Relaxed structures: MgS0.875Te0.125/Zn0.0625Cd0.9375S on GaAs(001)

Each layer is strained to the substrate's lattice, and an alloy is one quasirandom cell.

A superlattice of the two layers (Cd22Mg24S45Te3Zn2), relaxed in r2SCAN:
96
Lattice="7.9917 0 0 0 7.9917 0 0 0 35.851" pbc="T T T"
Mg 3.827 3.998 0.625
Mg 0.168 4 0.681
Mg 3.998 7.987 0.847
Mg 0.009 7.99 0.885
Te 5.975 4.008 2.249
S 2.016 4.004 2.259
S 2.016 7.983 2.293
S 5.987 7.985 2.295
Mg 2.026 2.003 3.69
Mg 2.012 5.99 3.722
Mg 5.975 1.852 3.853
Mg 5.991 6.145 3.887
S 0.044 1.98 5.138
S 3.96 1.978 5.215
S 0.045 6.016 5.214
S 3.962 6.015 5.238
Mg 0.029 0.042 6.594
Mg 0.008 3.959 6.559
Mg 3.998 3.989 6.624
Mg 3.981 0.009 6.659
S 1.976 0.044 8.029
S 6.029 0.049 8.016
S 1.974 3.95 8.018
S 6.028 3.954 8.01
Mg 1.855 6.001 9.334
Mg 6.155 5.994 9.35
Mg 2.005 1.984 9.503
Mg 6.001 2.005 9.528
S 0.026 1.977 10.936
S 0.022 6.034 10.922
S 3.983 1.966 10.957
Te 3.992 6.018 10.964
Mg 0.169 4.009 12.287
Mg 0 0.01 12.427
Mg 3.843 3.821 12.511
Mg 4.003 0.167 12.622
S 1.945 0.035 13.937
S 6.047 0.031 13.956
S 1.934 3.972 13.994
Te 6.076 3.976 14.011
Mg 1.919 1.973 15.428
Mg 1.96 6.027 15.367
Mg 6.021 6.188 15.55
Mg 6.046 1.811 15.605
S 3.942 1.959 16.803
S 3.946 6.034 16.791
S 0.044 6.142 16.932
S 0.039 1.853 16.998
Cd 3.986 4 18.297
Cd 7.989 4.017 18.331
Zn 0.029 7.97 18.413
Cd 3.942 7.987 18.4
S 1.876 7.981 19.846
S 6.091 7.98 19.769
S 2.006 3.998 19.871
S 5.974 3.997 19.854
Cd 1.98 1.992 21.399
Cd 6.003 1.97 21.363
Cd 1.984 5.992 21.413
Cd 5.999 6.013 21.377
S 4.001 1.991 22.926
S 7.977 1.998 22.946
S 4.001 5.995 22.94
S 7.977 5.988 22.954
Cd 3.993 0.002 24.492
Cd 7.988 0 24.489
Cd 3.994 3.989 24.501
Cd 7.986 3.991 24.5
S 1.991 0 26.038
S 5.994 0 26.036
S 1.984 3.992 26.063
S 5.999 3.992 26.061
Cd 1.963 1.981 27.609
Cd 6.021 1.983 27.6
Cd 1.965 6.007 27.605
Cd 6.02 6.005 27.596
S 3.997 2.011 29.102
S 3.997 5.979 29.101
S 7.982 1.889 29.213
S 7.982 6.096 29.208
Cd 4.025 0 30.622
Cd 7.985 3.994 30.637
Zn 7.968 7.986 30.606
Cd 3.999 3.995 30.66
S 1.881 -0.001 31.977
S 6.117 7.99 32.058
S 1.992 3.994 32.184
S 5.997 3.995 32.203
Cd 1.974 1.914 33.62
Cd 1.974 6.075 33.614
Cd 6.025 1.955 33.693
Cd 6.022 6.033 33.692
S 0.037 1.943 35.247
S 3.968 1.929 35.187
S 0.037 6.052 35.24
S 3.965 6.06 35.182
